Relaxed point defects in B7N7C2 (Cm)

Each is one defect in a periodic cell, named by the atoms that it adds and removes. Nearby atoms may have rearranged, and its site needn't be the most stable one. Unless it was free, the lattice is the bulk crystal's, which may come from another functional.

One interstitial C atom (B70C21N70, charge -4), loosely relaxed in r2SCAN+rVV10:
161
Lattice="5.7629 0 6.5202 2.8814 12.4766 3.2601 -11.5445 0 6.5357" pbc="T T T"
B -1.409 5.027 2.908
N -2.117 3.703 3.036
N 0.033 5.014 3.015
C -1.421 2.458 3.127
C -0.003 2.455 3.132
B 0.742 3.776 3.092
B -3.627 1.237 3.241
C -2.117 1.242 3.212
C 0.699 1.233 3.229
B 2.855 2.483 3.229
N 2.18 3.747 3.16
B 0.741 6.286 3.196
N -4.366 0.003 3.327
N 2.103 1.222 3.266
N 2.195 6.244 3.256
N 0.036 7.493 3.332
B 2.844 12.464 3.326
B 2.925 7.5 3.407
B 0.735 8.725 3.436
N 2.135 11.23 3.389
N 2.177 8.74 3.472
B 2.89 9.986 3.47
N 5.018 6.182 6.234
N 2.871 7.431 6.242
N 2.846 4.946 6.292
B 3.586 6.196 6.26
B -0.747 3.744 6.442
N 0.685 3.738 6.42
B 3.575 3.719 6.37
N 5.017 3.716 6.373
N -1.45 5.003 6.431
B 1.419 4.992 6.363
B -0.717 6.26 6.437
N 0.709 6.25 6.4
B 1.482 7.5 6.371
B -9.419 1.222 6.537
C -7.894 1.22 6.544
C -5.07 1.239 6.533
B 3.57 1.232 6.544
N 5.009 1.239 6.515
N -3.664 1.251 6.536
C -7.206 2.431 6.508
C -5.783 2.448 6.502
B -2.916 2.505 6.495
N -1.48 2.493 6.504
B 1.407 2.49 6.474
N 2.844 2.475 6.45
N -7.908 3.666 6.483
B -5.04 3.76 6.485
N -3.604 3.759 6.466
B -7.213 4.955 6.508
N -5.768 4.993 6.494
B -2.882 5.01 6.458
B -5.053 6.247 6.528
N -3.606 6.251 6.497
B -2.877 7.504 6.539
N -1.434 7.508 6.523
B 5.624 7.575 6.493
B 3.775 8.647 6.485
B -0.697 8.765 6.537
N 0.751 8.786 6.501
C 1.484 10.015 6.53
C 2.888 9.981 6.52
C 1.478 12.472 6.528
C 2.899 12.466 6.542
B -2.926 -0.001 6.583
N -1.49 0.004 6.628
B -0.757 1.245 6.561
N 0.681 1.247 6.57
N -5.784 7.476 6.584
B -5.07 8.727 6.64
N -3.623 8.734 6.619
B -2.902 9.98 6.634
N -1.462 9.987 6.613
N -3.638 11.224 6.64
B -0.743 11.238 6.588
C 0.767 11.238 6.561
C 3.575 11.206 6.591
B 5.689 12.399 6.629
B -2.918 12.471 6.604
B 5.6 9.689 6.749
N 4.958 11.166 6.679
C 4.868 8.4 7.65
B 4.468 7.716 9.101
N 3.646 6.265 9.239
B 2.239 6.252 9.46
B 2.192 3.72 9.604
N 1.484 4.982 9.576
N 1.467 7.483 9.615
N 1.428 2.493 9.708
N -0.723 3.74 9.72
B -8.639 5.008 9.743
N -7.198 4.994 9.748
B 0.037 4.981 9.663
N -0.697 6.223 9.69
B 0.045 7.469 9.702
N -0.753 1.246 9.816
N -7.245 2.472 9.807
B -4.362 2.482 9.825
N -2.909 2.488 9.799
B -0.014 2.49 9.756
B -6.512 3.735 9.782
N -5.061 3.742 9.792
B -2.173 3.737 9.761
B -4.338 5.009 9.806
N -2.884 4.985 9.756
B -2.144 6.227 9.752
N -2.855 7.473 9.798
B -2.126 8.706 9.836
N -0.694 8.711 9.807
B 2.19 8.741 9.795
N -7.263 12.474 9.835
C -2.859 12.47 9.832
B -6.548 1.205 9.878
N -5.091 1.228 9.875
B -2.198 1.234 9.85
B -6.491 6.275 9.88
N -5.03 6.267 9.852
B -4.303 7.532 9.897
N 3.587 8.757 9.858
C -4.302 10.007 9.936
C -2.876 10.021 9.871
B -0.01 9.968 9.859
N 1.416 9.988 9.915
B -6.537 11.223 9.943
C -5.003 11.234 9.929
C -2.173 11.225 9.853
N -0.769 11.225 9.86
B 2.137 11.229 9.928
C -4.289 12.457 9.854
B 4.294 12.475 9.909
N 5.73 12.473 9.891
N -7.188 7.497 9.989
N -4.98 8.801 9.997
N -7.232 10.007 10.034
B 4.303 9.976 9.962
N 5.75 9.983 10.032
N 3.571 11.243 9.992
B 6.46 11.213 9.958
B -6.475 8.774 10.529
N -6.455 8.75 12.071
N -4.333 4.946 12.939
B -5.802 4.984 12.874
B -5.812 2.48 12.998
N -4.362 2.473 12.997
B -3.622 3.705 12.986
B -3.65 6.228 13.014
N -2.18 6.194 13.049
N -4.356 7.446 13.043
B -1.474 7.458 13.125
B -3.66 8.686 13.187
N -2.192 8.699 13.177
B -1.492 9.952 13.221
N -0.036 9.968 13.19
N -2.225 11.197 13.226
B 0.68 11.215 13.188
N -4.401 12.441 13.208
B -1.502 12.443 13.183
N -0.046 12.463 13.152
N -4.396 9.914 13.291
B -3.702 11.152 13.25

One interstitial C atom (B70C21N70, charge +1, atomic moments summing to 0.6 μB), loosely relaxed in r2SCAN+rVV10:
161
Lattice="5.7629 0 6.5202 2.8814 12.4766 3.2601 -11.5445 0 6.5357" pbc="T T T"
C 0.048 0.022 3.2
C 0.732 1.263 3.192
N 2.126 1.269 3.196
C -1.399 2.469 3.236
C 0.009 2.469 3.209
N -2.115 3.681 3.244
B 0.753 3.786 3.224
N 2.181 3.779 3.235
B -1.416 4.969 3.226
N 0.015 5.012 3.221
B 0.725 6.267 3.221
N 2.168 6.266 3.23
N -0.018 7.501 3.199
B 0.706 8.747 3.222
N 2.15 8.746 3.229
B -5.795 -0.001 3.337
C -1.368 0.05 3.324
C -2.093 1.239 3.299
N 2.134 11.234 3.25
B -3.624 1.231 3.358
B 3.669 8.692 6.34
C 2.936 10.026 6.315
N 2.917 7.48 6.418
N 5.09 8.711 6.368
N 5.012 11.239 6.385
C 3.632 11.252 6.381
N -10.143 0.005 6.528
C -7.169 0.005 6.531
N -1.493 0.027 6.521
B 1.422 0.004 6.549
B 5.731 0.005 6.517
B -9.405 1.235 6.528
C -7.887 1.235 6.529
N 5.022 1.253 6.528
C -7.189 2.447 6.541
B 5.755 2.491 6.531
N -7.891 3.678 6.542
B 3.6 3.739 6.527
N 5.044 3.739 6.525
B -7.183 4.96 6.547
N -5.749 5.005 6.545
B -2.867 5.02 6.548
N -1.43 5.017 6.535
B 1.445 5.002 6.509
N 2.887 4.991 6.499
B 3.627 6.221 6.462
N 5.069 6.222 6.469
B -5.033 6.256 6.537
N -3.588 6.264 6.523
B -0.703 6.262 6.513
N 0.738 6.266 6.484
N -5.765 7.493 6.528
B -2.863 7.511 6.523
N -1.409 7.52 6.519
B 1.477 7.503 6.477
B -5.05 8.743 6.529
N -3.603 8.745 6.517
C -5.747 0.007 6.551
B -2.921 0.012 6.556
N 2.864 0.006 6.564
C -5.06 1.251 6.566
N -3.66 1.261 6.59
B -0.753 1.26 6.585
N 0.695 1.255 6.567
B 3.585 1.254 6.557
C -5.771 2.458 6.555
B -2.903 2.518 6.597
N -1.466 2.512 6.616
B 1.422 2.5 6.563
N 2.866 2.501 6.551
B -5.021 3.772 6.561
N -3.59 3.773 6.566
B -0.728 3.757 6.573
N 0.713 3.758 6.551
B -0.686 8.77 6.577
N 0.776 8.772 6.561
B -2.893 9.992 6.583
N -3.621 11.23 6.568
N -1.44 9.993 6.655
C 1.546 9.98 6.7
B -0.757 11.24 6.747
N -1.469 12.472 6.659
C 0.792 11.271 6.928
C 1.575 10.642 8.087
B 2.177 11.324 9.343
N 1.301 9.931 9.383
B 2.133 8.684 9.586
N 3.562 8.736 9.603
B -8.678 0.021 9.731
N 3.603 6.213 9.726
N 1.432 7.456 9.749
B 4.304 7.48 9.689
B -0.12 9.952 9.744
B 4.295 10 9.69
N 3.594 11.239 9.71
N -7.248 0.009 9.805
B -4.348 0.006 9.843
N -2.906 0.003 9.822
B -2.185 1.249 9.839
N -0.742 1.246 9.829
B -6.512 1.258 9.828
B -8.666 2.53 9.775
N -7.234 2.507 9.823
B -4.348 2.504 9.844
N -2.906 2.497 9.834
B -0.018 2.484 9.847
N 1.433 2.475 9.843
B -2.178 3.736 9.837
N -0.731 3.732 9.836
B 2.178 3.698 9.808
B -6.504 3.76 9.82
N -5.064 3.76 9.833
B -8.644 5.027 9.78
N -7.21 5.019 9.793
B -4.339 5.008 9.825
N -2.896 4.986 9.832
B 0.006 4.963 9.831
N 1.459 4.954 9.81
B -2.17 6.22 9.845
N -0.722 6.213 9.838
B 2.166 6.203 9.771
B -6.49 6.269 9.787
N -5.052 6.273 9.802
B -8.652 7.513 9.763
N -7.203 7.522 9.767
B -4.323 7.519 9.811
N -2.89 7.471 9.847
B -0.01 7.451 9.823
B -6.485 8.779 9.766
N -5.023 8.804 9.785
B -8.681 9.995 9.769
N -7.237 9.999 9.763
C -4.322 10.037 9.792
C -2.908 10.026 9.823
N 5.737 9.984 9.754
C -2.197 11.236 9.819
N -0.796 11.225 9.793
B 6.458 11.234 9.789
B -6.53 11.251 9.767
C -5.012 11.252 9.775
N -5.073 1.254 9.852
B -2.177 8.704 9.869
N -0.744 8.696 9.877
B -5.772 9.968 12.946
B -5.755 4.97 13.043
B -5.74 7.457 12.985
N -4.309 7.467 13.032
B -3.61 8.729 13.048
N -4.346 9.984 13.034
N -0.018 9.984 13.049
N -4.346 2.486 13.059
B -3.592 3.704 13.059
N -4.307 4.963 13.053
B -3.591 6.213 13.054
N -2.153 6.209 13.063
B -1.445 7.474 13.064
N -2.172 8.726 13.067
B -1.461 9.983 13.073
B -3.628 11.236 13.066
N -2.189 11.232 13.095
B 0.699 11.234 13.081

One interstitial C atom (B70C21N70, charge -1, atomic moments summing to 0.6 μB), loosely relaxed in r2SCAN+rVV10:
161
Lattice="5.7629 0 6.5202 2.8814 12.4766 3.2601 -11.5445 0 6.5357" pbc="T T T"
C 0.029 0.019 3.174
C 0.712 1.238 3.197
N 2.126 1.254 3.192
C -1.404 2.446 3.245
C 0.003 2.46 3.226
B 0.754 3.769 3.23
N 2.187 3.766 3.21
N 2.183 6.258 3.246
C -1.375 0.008 3.263
B -3.624 1.224 3.284
C -2.103 1.229 3.275
N -2.119 3.679 3.254
B -1.412 4.957 3.267
N 0.022 5.002 3.254
B 0.741 6.255 3.27
N 0.005 7.488 3.295
B 2.898 7.527 3.286
B 0.74 8.743 3.328
N 2.162 8.737 3.369
B 2.92 10.035 3.617
C 3.205 10.315 5.179
C 3.623 11.216 6.244
N 2.853 0.007 6.444
B -9.405 1.219 6.437
C -7.88 1.226 6.436
B 3.582 1.246 6.44
N 5.018 1.256 6.38
B 1.42 0.001 6.513
C -5.052 1.242 6.492
B -0.746 1.245 6.55
N -3.65 1.252 6.521
N 0.693 1.251 6.537
C -7.188 2.435 6.469
C -5.769 2.448 6.484
B -2.901 2.507 6.53
B 1.421 2.497 6.517
N 2.86 2.496 6.476
N -7.894 3.67 6.485
B -0.734 3.747 6.546
B 3.594 3.731 6.501
N 5.038 3.735 6.481
B -5.025 3.76 6.506
N -3.592 3.761 6.517
N 0.705 3.754 6.543
B -7.191 4.95 6.506
N -5.755 4.995 6.505
B -2.874 5.01 6.533
N -1.438 5.008 6.546
N 2.875 4.979 6.548
B -5.046 6.248 6.521
N -3.601 6.251 6.53
N -5.777 7.484 6.519
B -5.064 8.737 6.53
N -3.62 8.736 6.542
N -3.633 11.227 6.519
B 5.742 12.47 6.519
N -1.464 2.496 6.554
B 1.435 5.001 6.561
B 3.613 6.209 6.6
N 5.058 6.214 6.574
B -0.718 6.259 6.576
N 0.722 6.266 6.596
B -2.883 7.502 6.555
N -1.436 7.507 6.587
B 5.785 7.462 6.603
B -0.728 8.766 6.623
B -2.907 9.987 6.56
N -1.466 9.989 6.593
C 2.846 9.955 6.608
B 5.765 9.971 6.614
B -0.751 11.242 6.581
C 0.758 11.235 6.596
N 5.046 11.221 6.561
N -1.486 12.474 6.555
B 1.459 7.508 6.659
N 2.895 7.45 6.685
B 3.637 8.675 6.712
N 5.07 8.703 6.665
N 0.731 8.787 6.694
C 1.404 10.019 6.685
N -7.194 9.992 9.581
B -6.511 11.235 9.607
C -4.987 11.245 9.637
N 7.892 11.249 9.648
B -8.674 2.503 9.745
B -4.298 7.521 9.743
B -6.468 8.789 9.673
N -4.993 8.8 9.68
C -4.294 10.032 9.687
C -2.876 10.024 9.746
B 6.478 11.238 9.73
N -7.254 12.473 9.665
C -4.27 12.473 9.688
C -2.846 12.473 9.731
N -7.24 0.002 9.825
B -4.352 -0.001 9.792
N -2.91 0 9.765
B -6.515 1.248 9.794
B -2.188 1.246 9.78
N -0.748 1.247 9.772
N -5.071 1.252 9.788
N -7.231 2.501 9.771
B -4.347 2.5 9.777
N -2.903 2.498 9.765
B -0.012 2.483 9.79
N 1.433 2.479 9.789
B -2.171 3.737 9.777
N -0.726 3.734 9.782
B 2.185 3.7 9.786
B -6.503 3.752 9.77
N -5.059 3.757 9.771
B -8.639 5.017 9.765
N -7.2 5.015 9.765
B -4.332 5.008 9.769
N -2.887 4.987 9.771
B 0.015 4.968 9.797
N 1.464 4.96 9.797
B -2.152 6.223 9.789
N -0.706 6.218 9.803
B 2.179 6.212 9.817
N 3.617 6.207 9.811
B -6.482 6.273 9.77
N -5.035 6.273 9.752
N -7.185 7.521 9.777
N -2.861 7.475 9.775
B 0.019 7.462 9.827
N 1.455 7.464 9.835
B 4.33 7.472 9.828
B -2.133 8.71 9.79
N -0.7 8.71 9.821
N 3.599 8.722 9.849
B -0.011 9.965 9.832
B 4.321 9.98 9.836
N 5.753 9.985 9.832
C -2.164 11.228 9.758
N -0.762 11.219 9.802
B 2.143 11.228 9.835
N 3.58 11.226 9.817
B -0.037 12.474 9.804
N 1.402 12.474 9.832
B 2.161 8.725 9.855
N 1.427 9.976 9.859
B -5.794 2.485 12.979
N -4.347 2.478 12.979
B -3.598 3.695 13.01
N -4.314 4.955 13.033
N -2.161 6.198 13.037
N -0.026 9.978 13.032
B 0.691 11.227 13.046
B -5.766 4.966 13.055
B -3.603 6.209 13.06
N -4.321 7.458 13.095
B -1.457 7.467 13.053
B -3.619 8.722 13.114
N -2.179 8.716 13.067
N -4.341 9.972 13.137
B -1.47 9.976 13.073
B -3.63 11.226 13.109
N -2.188 11.227 13.065
B 2.845 12.475 13.055
B -2.939 12.471 16.177

One interstitial C atom (B70C21N70, charge -3, atomic moments summing to 0.7 μB), loosely relaxed in r2SCAN+rVV10:
161
Lattice="5.7629 0 6.5202 2.8814 12.4766 3.2601 -11.5445 0 6.5357" pbc="T T T"
B -1.41 5.01 2.905
N -2.119 3.701 3.032
N 0.029 5.009 3.007
C -1.422 2.456 3.127
C -0.005 2.456 3.135
B 0.743 3.771 3.095
B -3.632 1.24 3.237
C -2.12 1.243 3.207
C 0.7 1.238 3.232
B 2.855 2.484 3.238
N 2.18 3.748 3.165
N 2.188 6.246 3.243
B 0.742 6.274 3.153
N 0.03 7.494 3.244
N -4.368 0.006 3.319
C -1.402 0.002 3.26
N 2.102 1.223 3.273
B 2.844 12.462 3.339
B 2.92 7.497 3.402
B 0.731 8.729 3.397
N 2.132 11.226 3.396
N 2.169 8.735 3.468
B 2.885 9.984 3.486
N 2.858 4.961 6.309
B 3.599 6.21 6.309
N 5.036 6.189 6.305
N 2.877 7.448 6.308
B -0.743 3.747 6.438
N 0.692 3.743 6.414
B 3.581 3.726 6.381
N 5.024 3.718 6.392
N -1.447 5.005 6.422
B 1.425 4.997 6.364
B -0.718 6.261 6.427
N 0.713 6.256 6.391
B 1.476 7.507 6.39
C -5.067 1.234 6.54
B 3.571 1.237 6.544
N 5.01 1.237 6.522
N -3.661 1.25 6.538
C -7.2 2.427 6.519
C -5.778 2.443 6.507
B -2.911 2.504 6.496
N -1.474 2.495 6.502
B 1.41 2.492 6.472
N 2.848 2.483 6.452
N -7.903 3.661 6.493
B -5.035 3.757 6.486
N -3.6 3.757 6.464
B -7.205 4.949 6.509
N -5.763 4.99 6.494
B -2.881 5.01 6.453
B -5.049 6.244 6.522
N -3.603 6.252 6.488
B -2.875 7.504 6.526
N -1.43 7.512 6.501
B 5.698 7.542 6.496
B 3.725 8.685 6.483
B -0.701 8.772 6.523
N 0.751 8.792 6.49
C 1.47 10.026 6.519
C 2.874 10.002 6.515
C 0.762 11.247 6.548
C 2.9 12.473 6.538
N -1.49 0.001 6.617
B 1.413 -0.001 6.635
B -9.416 1.218 6.556
C -7.893 1.218 6.562
B -0.756 1.244 6.558
N 0.683 1.248 6.565
N -5.779 7.476 6.577
B -5.068 8.729 6.629
N -3.621 8.734 6.602
B -2.905 9.984 6.622
N -1.464 9.991 6.593
N -3.64 11.227 6.634
B -0.748 11.243 6.576
C 3.576 11.216 6.583
B 5.695 12.409 6.631
B -2.921 12.473 6.602
B 5.621 9.73 6.72
N 4.958 11.172 6.669
C 4.919 8.47 7.612
B 4.416 7.629 9.148
N 3.635 6.252 9.236
B 2.218 6.244 9.45
B 2.186 3.716 9.6
N 1.478 4.978 9.566
N 1.461 7.48 9.588
N 1.423 2.494 9.707
N -0.728 3.74 9.719
B -8.64 5.007 9.746
B 0.028 4.979 9.658
N -0.704 6.221 9.683
B 0.034 7.465 9.689
B 2.177 8.739 9.739
N -0.757 1.245 9.817
N -7.248 2.474 9.819
B -4.365 2.482 9.833
N -2.915 2.488 9.805
B -0.02 2.489 9.756
B -6.514 3.734 9.793
N -5.066 3.742 9.802
B -2.177 3.734 9.764
N -7.202 4.994 9.764
B -4.341 5.007 9.815
N -2.889 4.983 9.761
B -2.152 6.224 9.754
N -2.862 7.472 9.81
B -2.131 8.704 9.843
N -0.698 8.707 9.795
N 3.588 8.753 9.768
B -0.015 9.965 9.843
C -2.86 12.467 9.845
B -0.047 12.473 9.841
B -6.547 1.209 9.887
N -5.094 1.228 9.885
B -2.201 1.237 9.854
B -6.494 6.27 9.894
N -5.038 6.265 9.875
B -4.307 7.527 9.919
C -2.88 10.017 9.89
N 1.416 9.983 9.876
B 4.302 9.979 9.911
C -2.175 11.222 9.863
N -0.77 11.22 9.857
B 2.134 11.227 9.902
B 6.457 11.217 9.942
N -7.264 12.47 9.863
C -4.289 12.456 9.875
N 5.732 12.474 9.881
N -7.195 7.494 10.013
N -4.986 8.796 10.043
C -4.306 10.009 9.97
N 5.746 9.98 9.984
B -6.536 11.222 9.979
C -5.005 11.232 9.961
N 3.57 11.239 9.956
N -7.236 10.001 10.083
B -6.483 8.76 10.528
N -6.471 8.728 12.128
B -5.789 4.976 12.909
B -5.808 2.476 13.009
N -4.36 2.47 13.014
B -3.613 3.697 12.999
N -4.325 4.943 12.959
B -3.631 6.215 13.018
N -2.171 6.191 13.048
N -4.333 7.444 13.04
B -1.466 7.456 13.118
B -3.644 8.693 13.177
N -2.185 8.699 13.172
B -1.488 9.955 13.217
N -0.036 9.969 13.186
B -3.694 11.159 13.25
N -2.223 11.199 13.23
B 0.68 11.217 13.186
N -4.399 12.441 13.214
B -1.499 12.447 13.189
N -0.045 12.464 13.157
N -4.39 9.916 13.276

One interstitial N atom (B70C20N71, charge +1), loosely relaxed in r2SCAN+rVV10:
161
Lattice="5.7629 0 6.5202 2.8814 12.4766 3.2601 -11.5445 0 6.5357" pbc="T T T"
N -4.442 0.022 3.116
C 0.107 0.05 3.242
B -3.651 1.22 3.227
C 0.768 1.287 3.168
N 2.149 1.285 3.161
C -1.395 2.466 3.204
C 0.018 2.48 3.165
N -2.11 3.677 3.188
B 0.764 3.798 3.186
N 2.192 3.789 3.192
B -1.411 4.97 3.223
N 0.023 5.016 3.22
C -2.084 1.23 3.326
B 0.737 6.27 3.267
N 2.179 6.274 3.27
N -0.001 7.5 3.3
B 2.903 7.521 3.296
B 0.715 8.75 3.318
N 2.159 8.753 3.316
B 2.872 10 3.304
N 2.14 11.238 3.282
C -1.273 0.078 3.43
N -3.651 1.237 6.256
C -5.035 1.235 6.363
C -7.181 2.441 6.44
C -5.766 2.445 6.389
B -2.906 2.49 6.361
N -1.464 2.497 6.404
B -5.024 3.763 6.424
N -3.593 3.756 6.418
N -10.138 0.005 6.518
C -7.15 0.001 6.478
B 1.416 0.007 6.549
N 2.859 0.009 6.518
B 5.734 0.009 6.508
B -9.399 1.233 6.48
C -7.879 1.228 6.452
B -0.752 1.239 6.47
N 0.697 1.256 6.508
B 3.58 1.257 6.496
N 5.02 1.256 6.479
B 1.416 2.508 6.493
N 2.861 2.506 6.483
N -7.893 3.671 6.472
B 3.59 3.748 6.495
N 5.034 3.743 6.486
B -0.74 3.75 6.463
N 0.703 3.767 6.488
B -7.193 4.954 6.504
N -5.759 4.995 6.487
B -2.877 5.007 6.487
N -1.438 5.018 6.492
B 1.428 5.018 6.526
N 2.872 5.001 6.52
B -5.051 6.248 6.532
B 3.605 6.234 6.54
N 5.049 6.227 6.526
N -3.605 6.251 6.528
B -2.892 7.504 6.545
B 5.775 7.466 6.54
B -5.09 8.733 6.542
N -3.649 8.729 6.497
B 3.624 8.718 6.534
N 5.053 8.721 6.524
B -2.963 9.98 6.458
C 2.877 10.048 6.533
B 5.757 9.964 6.532
N 5.004 11.237 6.494
C 3.631 11.262 6.526
B -0.723 6.271 6.556
N 0.72 6.292 6.568
N -5.792 7.481 6.569
N -1.435 7.528 6.584
B 1.452 7.536 6.617
N 2.886 7.496 6.569
N -1.522 9.985 6.571
B -0.741 8.793 6.65
N 0.747 8.845 6.712
C 1.482 10.037 6.709
B -1.072 11.283 6.927
C 0.959 11.34 7.1
N -0.078 11.549 7.931
B -0.032 12.386 9.397
B -0.106 0.02 9.578
N -0.787 1.268 9.574
B -0.03 2.49 9.637
N -2.935 0.008 9.725
B -2.221 1.259 9.663
B -8.65 2.546 9.724
B -4.358 2.512 9.744
N -2.922 2.51 9.692
N 1.43 2.475 9.658
B -2.181 3.743 9.708
N -0.733 3.738 9.682
B 2.178 3.7 9.708
B 0.01 4.968 9.749
N 1.465 4.956 9.743
C -2.844 12.471 9.727
N 1.417 12.47 9.746
B -8.678 0.023 9.753
N -7.253 0.012 9.801
B -4.368 0.008 9.789
B -6.516 1.264 9.778
N -5.083 1.261 9.776
N -7.225 2.519 9.763
B -6.496 3.772 9.772
N -5.062 3.771 9.765
B -8.634 5.037 9.775
N -7.202 5.029 9.783
B -4.332 5.016 9.779
N -2.891 4.994 9.759
B -2.156 6.224 9.817
N -0.711 6.215 9.815
B 2.173 6.212 9.799
N 3.613 6.21 9.782
B -6.478 6.277 9.809
N -5.041 6.281 9.808
N -7.193 7.528 9.83
B -4.306 7.523 9.842
B 4.318 7.479 9.825
B -6.476 8.783 9.835
N -5.013 8.806 9.846
N -7.227 10.006 9.835
C -4.3 10.027 9.847
N 5.748 9.99 9.847
C -4.993 11.249 9.793
B 6.463 11.241 9.817
B -6.522 11.255 9.795
N -2.872 7.476 9.869
B 0.014 7.453 9.892
N 1.45 7.46 9.862
B -2.139 8.7 9.945
B 2.147 8.726 9.902
N 3.59 8.726 9.863
C -2.893 10.017 9.923
B 4.305 9.983 9.868
C -2.162 11.226 9.894
B 2.138 11.238 9.873
N 3.583 11.229 9.857
N -0.709 8.696 9.978
B -0.022 9.95 10.011
N 1.418 9.976 9.95
N -0.792 11.205 10.023
N 2.089 11.231 12.904
B -5.793 2.494 13.015
N -4.348 2.483 13.003
B -3.596 3.702 13.008
B -5.769 4.974 13.039
N -4.319 4.961 13.034
B 0.656 11.234 12.99
B -3.609 6.213 13.068
N -2.171 6.201 13.07
N -4.336 7.466 13.09
B -1.469 7.466 13.102
B -3.632 8.724 13.118
N -2.196 8.721 13.128
N -4.361 9.983 13.114
B -1.487 9.979 13.114
N -0.05 9.98 13.065
B -3.642 11.236 13.102
N -2.208 11.233 13.117

One interstitial N atom (B70C20N71, charge -1), loosely relaxed in r2SCAN+rVV10:
161
Lattice="5.7629 0 6.5202 2.8814 12.4766 3.2601 -11.5445 0 6.5357" pbc="T T T"
N -4.42 0.036 3.11
C 0.74 1.274 3.137
N 2.138 1.274 3.146
C 0.079 0.026 3.167
B -3.643 1.234 3.201
C -1.416 2.451 3.188
C 0.009 2.47 3.155
N -2.124 3.686 3.171
B 0.749 3.781 3.185
N 2.184 3.78 3.188
B -1.421 4.966 3.215
N 0.016 5.014 3.217
C -2.102 1.241 3.288
B 0.728 6.265 3.261
N 2.174 6.268 3.26
N -0.006 7.499 3.294
B 2.895 7.519 3.287
B 0.711 8.749 3.314
N 2.156 8.751 3.303
B 2.871 10.001 3.299
N 2.138 11.238 3.273
C -1.32 0.044 3.361
N -3.651 1.219 6.232
B -2.909 2.47 6.335
C -7.878 1.23 6.442
C -5.033 1.227 6.362
C -7.178 2.438 6.43
C -5.763 2.443 6.375
N -1.464 2.491 6.391
N -3.59 3.748 6.403
B -5.022 3.754 6.408
C 2.889 10.051 6.443
N 5.022 11.235 6.448
C 3.622 11.25 6.441
N -10.138 0.008 6.504
N 2.861 0.009 6.525
B 5.736 0.009 6.507
B -9.395 1.234 6.469
B -0.757 1.225 6.461
N 0.697 1.254 6.51
B 3.581 1.256 6.504
N 5.021 1.257 6.477
B 1.415 2.502 6.49
N 2.862 2.506 6.481
N -7.892 3.676 6.463
B -0.742 3.742 6.452
B 3.589 3.747 6.492
N 5.036 3.746 6.48
N 0.705 3.764 6.482
B -7.187 4.954 6.499
N -5.753 4.995 6.481
B -2.874 5 6.48
N -1.436 5.014 6.486
B 1.427 5.018 6.519
N 2.873 5.002 6.51
B -5.043 6.247 6.537
N -3.598 6.25 6.533
B 3.604 6.24 6.525
N 5.051 6.23 6.51
N 2.892 7.498 6.543
N -3.633 8.734 6.534
B 3.629 8.729 6.476
N 5.063 8.724 6.485
B -2.934 9.99 6.485
N -1.5 9.997 6.547
B 1.416 0.004 6.557
B -0.72 6.272 6.554
N 0.724 6.291 6.562
N -5.781 7.484 6.59
B -2.88 7.508 6.559
N -1.427 7.528 6.589
B 1.454 7.546 6.611
B -5.073 8.74 6.581
B -0.723 8.807 6.649
N 0.756 8.839 6.723
C 1.496 10.056 6.707
B -0.995 11.302 6.933
C 0.94 11.312 7.056
N -0.082 11.442 8.011
B -0.039 12.315 9.36
B -0.079 0.024 9.614
N -0.779 1.273 9.608
B -0.029 2.499 9.647
N 1.421 2.494 9.645
B -8.681 0.014 9.727
B -2.21 1.26 9.701
B -8.664 2.528 9.718
N -2.921 2.513 9.708
B -2.184 3.748 9.714
B 2.172 3.711 9.692
N -0.74 3.75 9.683
B 0.003 4.98 9.745
N 1.455 4.971 9.733
C -4.272 12.474 9.744
N -7.247 0.011 9.794
B -4.358 0.008 9.818
N -2.924 0.013 9.785
B -6.516 1.26 9.774
N -5.079 1.261 9.784
N -7.23 2.513 9.756
B -4.357 2.511 9.75
B -6.504 3.764 9.766
N -5.067 3.77 9.765
B -8.644 5.027 9.769
N -7.208 5.024 9.777
B -4.338 5.017 9.78
N -2.897 5 9.762
B -2.163 6.234 9.821
N -0.719 6.227 9.817
B 2.164 6.224 9.797
N 3.607 6.214 9.778
B -6.486 6.274 9.804
N -5.048 6.281 9.81
N -7.2 7.524 9.821
B -4.312 7.529 9.848
B 4.311 7.483 9.824
B -6.48 8.784 9.828
N -5.02 8.805 9.848
N -7.231 10.003 9.817
N 5.747 9.988 9.847
C -5.003 11.247 9.793
B 6.462 11.24 9.823
B -6.516 11.255 9.788
C -2.85 12.469 9.756
N 1.416 12.464 9.753
N -2.88 7.48 9.881
B 0.005 7.473 9.901
N 1.443 7.47 9.875
B 2.138 8.741 9.921
N 3.586 8.729 9.87
C -4.305 10.037 9.862
B 4.303 9.986 9.877
B 2.135 11.237 9.885
N 3.583 11.229 9.871
B -2.149 8.716 9.971
N -0.717 8.71 10.004
C -2.9 10.023 9.971
B -0.042 9.982 10.049
N 1.413 9.982 9.999
C -2.162 11.231 9.972
N -0.806 11.224 10.167
B -5.792 2.495 13.014
N -4.347 2.487 12.99
B -3.593 3.704 13
B -5.768 4.978 13.032
N -4.316 4.965 13.028
B -5.785 9.978 13.037
B 0.673 11.24 13.048
N 2.104 11.238 12.956
B -3.604 6.216 13.066
N -2.165 6.203 13.072
B -5.765 7.472 13.058
N -4.328 7.47 13.086
B -1.458 7.469 13.115
B -3.622 8.731 13.119
N -2.184 8.722 13.148
N -4.351 9.983 13.111
B -1.474 9.984 13.146
N -0.036 9.983 13.122
B -3.635 11.236 13.105
N -2.199 11.234 13.149
